Relaxed structures from a DFT study of Zr3Si (P42/n)

They can include metastable forms and reference structures, such as a clean host or a free molecule. Learned potentials proposed many of the starting structures, and made any amorphous part.

A crystal (Zr3Si), relaxed in rev-vdW-DF2:
{"group": "P4_2/n", "origin": 2, "cell": {"a": 10.974, "c": 5.409}, "sites": [["Si", "8g", 0.0447, 0.2087, 0.9636], ["Zr", "8g", 0.0338, 0.5701, 0.258], ["Zr", "8g", 0.1114, 0.2237, 0.4725], ["Zr", "8g", 0.1428, 0.6678, 0.7821]]}
